Relaxed crystal structures

ThCo2Si2 (I4/mmm), no spin, relaxed in r2SCAN:
{"group": "I4/mmm", "cell": {"a": 3.958, "c": 9.851}, "sites": [["Th", "2a", 0, 0, 0], ["Co", "4d", 0, 0.5, 0.25], ["Si", "4e", 0, 0, 0.3672]]}

Th5Co9Si11 (I-4), relaxed in r2SCAN:
{"group": "I-4", "cell": {"a": 9.054, "c": 9.608}, "sites": [["Th", "2c", 0, 0.5, 0.25], ["Th", "8g", 0.2021, 0.901, 0.2537], ["Co", "2b", 0, 0, 0.5], ["Co", "8g", 0.2948, 0.0979, 0.0012], ["Co", "8g", 0.3993, 0.8008, 0.0009], ["Si", "2a", 0, 0, 0], ["Si", "8g", 0.1038, 0.2089, 0.1234], ["Si", "8g", 0.2987, 0.6003, 0.112], ["Si", "4f", 0, 0.5, 0.8858]]}

ThCo2Si2 (I4/mmm), relaxed in PBEsol:
{"group": "I4/mmm", "cell": {"a": 3.988, "c": 9.581}, "sites": [["Th", "2a", 0, 0, 0], ["Co", "4d", 0, 0.5, 0.25], ["Si", "4e", 0, 0, 0.3662]]}

AcCo2Si2 (I4/mmm), relaxed in r2SCAN:
{"group": "I4/mmm", "cell": {"a": 4.081, "c": 10.546}, "sites": [["Ac", "2a", 0, 0, 0], ["Co", "4d", 0, 0.5, 0.25], ["Si", "4e", 0, 0, 0.3438]]}
